Relaxed structures from a DFT study of one Cr atom on free-standing monolayer 1H-TaS2 with two S vacancies, one in each face and as close as they can be

They can include metastable forms and reference structures, such as a clean host or a free molecule. Learned potentials proposed many of the starting structures, and made any amorphous part.

A slab (CrS30Ta16), relaxed in rev-vdW-DF2:
47
Lattice="13.3021 0 0 -6.6511 11.52 0 0 0 17" pbc="T T F"
S 1.633 2.79 6.733
S 4.974 2.849 6.701
S 8.313 2.846 6.702
S 11.659 2.793 6.738
S -0.003 5.71 6.721
S 3.326 5.735 6.672
S 9.968 5.736 6.672
S 6.641 5.776 6.688
S -1.661 8.601 6.712
S 1.655 8.599 6.712
S 5.046 8.672 6.698
S 8.249 8.67 6.701
S -3.376 11.497 6.669
S -0.007 11.504 6.677
S 3.368 11.493 6.67
Ta 1.587 0.849 8.202
Ta 4.982 0.912 8.247
Ta 8.319 0.911 8.247
Ta 11.708 0.852 8.204
Ta 6.647 3.863 8.247
Ta -3.354 9.581 8.249
Ta 6.648 9.688 8.245
Ta 0 3.805 8.302
Ta 3.344 3.857 8.25
Ta 9.941 3.857 8.251
Ta -1.686 6.661 8.269
Ta 1.684 6.661 8.271
Ta 4.959 6.686 8.257
Ta 8.329 6.675 8.255
Ta 0.001 9.601 8.261
Ta 3.351 9.581 8.251
S 4.983 2.842 9.797
S 8.303 2.841 9.797
S -0.003 5.73 9.845
S 9.957 5.737 9.848
S 6.642 5.775 9.82
S -1.669 8.615 9.808
S 1.662 8.613 9.811
S 5.042 8.685 9.806
S 8.254 8.684 9.801
S -3.415 11.492 9.799
S -0.006 11.512 9.831
S 3.405 11.491 9.8
S 1.688 2.799 9.868
S 11.605 2.803 9.863
S 3.337 5.734 9.851
Cr -0.009 1.281 10.331

A slab (CrS30Ta16, net moment 1 μB), relaxed in rev-vdW-DF2:
47
Lattice="13.3021 0 0 -6.6511 11.52 0 0 0 17" pbc="T T F"
S 3.246 0.029 6.729
S 6.645 0.007 6.697
S 1.646 2.797 6.725
S -1.644 2.853 6.686
S 4.949 2.866 6.712
S 8.319 2.885 6.725
S 0.012 5.772 6.736
S 3.33 5.756 6.698
S 6.649 5.772 6.728
S 9.968 5.758 6.703
S -1.65 8.644 6.737
S 1.688 8.655 6.745
S 8.293 8.672 6.69
S 10.037 0.014 6.754
S 5.035 8.695 6.755
Ta 11.735 0.954 8.212
Ta 6.698 9.696 8.222
Ta 1.573 0.907 8.283
Ta 5.013 0.959 8.282
Ta 8.262 0.971 8.273
Ta 0.013 3.808 8.274
Ta 6.606 3.814 8.272
Ta 9.999 3.843 8.27
Ta 3.32 3.866 8.283
Ta -1.681 6.705 8.285
Ta 1.705 6.717 8.294
Ta 4.963 6.684 8.276
Ta 8.332 6.732 8.271
Ta -3.346 9.624 8.274
Ta 0.02 9.635 8.292
Ta 3.34 9.603 8.327
S 3.243 0.016 9.833
S -1.62 2.815 9.82
S 1.631 2.8 9.837
S 4.951 2.866 9.848
S 8.322 2.895 9.822
S 0.004 5.759 9.833
S 6.662 5.767 9.821
S -1.664 8.644 9.831
S -5.026 8.709 9.822
S 6.643 0.015 9.87
S 10.004 0.055 9.882
S 3.334 5.749 9.875
S 9.963 5.753 9.854
S 1.668 8.645 9.868
S 5.054 8.648 9.893
Cr 5.525 10.887 10.314
